Relaxed structures: I41/amd Sn(100) on Pm-3m PaIr3(111)

3 cells of Sn(100) on 2 of PaIr3(111), with [010] along [10-1]; the film is strained by +3.8% and −1.9% in the plane and −0.3% along its normal. The learned potential PET-MAD placed the film on the substrate, for up to three pairs of terminations. DFT then relaxed up to 6 Å on each side of the interface, with the rest of the substrate held and the rest of the film rigid, and the same atoms of each slab alone.

The interface (Ir30Pa10Sn24), relaxed in r2SCAN+rVV10:
64
Lattice="5.7266 0 0 0 9.9188 0 0 0 34.56" pbc="T T F"
Pa 5.72 3.294 6.908
Pa 2.857 8.253 6.908
Ir 1.441 0.835 6.978
Ir 4.285 0.821 6.979
Ir 2.856 3.295 6.984
Ir 1.422 5.781 6.979
Ir 4.304 5.794 6.978
Ir 5.72 8.254 6.984
Pa 2.861 4.954 9.209
Pa 5.724 9.914 9.209
Ir 1.417 2.484 9.317
Ir 4.307 2.486 9.314
Ir 5.726 4.945 9.316
Ir 1.444 7.446 9.314
Ir 4.281 7.444 9.317
Ir 2.863 9.904 9.316
Ir 0 1.653 11.635
Pa 2.863 1.653 11.635
Ir 1.432 4.133 11.635
Ir 4.295 4.133 11.635
Pa 0 6.613 11.635
Ir 2.863 6.613 11.635
Ir 1.432 9.092 11.635
Ir 4.295 9.092 11.635
Pa 0.002 3.304 13.943
Pa 2.868 8.261 13.948
Ir 1.422 0.814 13.979
Ir 4.311 0.814 13.976
Ir 2.867 3.32 13.971
Ir 1.452 5.78 13.985
Ir 4.282 5.779 13.988
Ir 0.004 8.275 13.999
Ir 0.005 5.003 16.243
Ir 2.868 0.008 16.251
Ir 1.443 2.478 16.255
Ir 4.277 2.472 16.251
Ir 1.416 7.431 16.29
Ir 4.321 7.429 16.292
Pa 0.006 0.022 16.437
Pa 2.87 4.942 16.437
Sn 5.697 3.409 18.399
Sn 2.875 8.251 18.417
Sn 2.845 1.549 18.47
Sn 0.021 6.624 18.486
Sn 0.034 0.548 19.666
Sn 2.898 4.427 19.665
Sn 3.105 8.731 21.417
Sn 3.029 1.969 21.521
Sn 0.167 3.001 21.484
Sn 0.246 6.133 21.495
Sn 3.125 5.838 22.098
Sn 0.26 9.014 22.063
Sn 0.217 0.218 24.703
Sn 3.082 1.311 24.703
Sn 0.217 3.525 24.703
Sn 3.082 4.617 24.703
Sn 0.217 6.831 24.703
Sn 3.082 7.924 24.703
Sn 3.083 1.784 27.64
Sn 0.221 3.084 27.644
Sn 3.083 5.09 27.64
Sn 0.221 6.39 27.644
Sn 3.083 8.396 27.64
Sn 0.221 9.697 27.644

The strained slab of I41/amd Sn(100) alone (Sn24), relaxed in r2SCAN+rVV10:
24
Lattice="5.7266 0 0 0 9.9188 0 0 0 22.4" pbc="T T F"
Sn 0.268 0.062 6.821
Sn 3.132 1.565 6.82
Sn 0.268 3.369 6.822
Sn 3.132 4.871 6.821
Sn 0.268 6.675 6.822
Sn 3.131 8.177 6.821
Sn 3.131 1.795 9.714
Sn 0.268 3.125 9.715
Sn 3.131 5.101 9.714
Sn 0.268 6.431 9.715
Sn 3.13 8.407 9.714
Sn 0.268 9.737 9.715
Sn 0.268 0.26 12.662
Sn 3.133 1.352 12.663
Sn 0.268 3.566 12.662
Sn 3.133 4.659 12.663
Sn 0.268 6.872 12.662
Sn 3.133 7.965 12.663
Sn 3.135 1.825 15.599
Sn 0.272 3.125 15.603
Sn 3.135 5.131 15.599
Sn 0.272 6.431 15.603
Sn 3.135 8.438 15.599
Sn 0.272 9.738 15.603
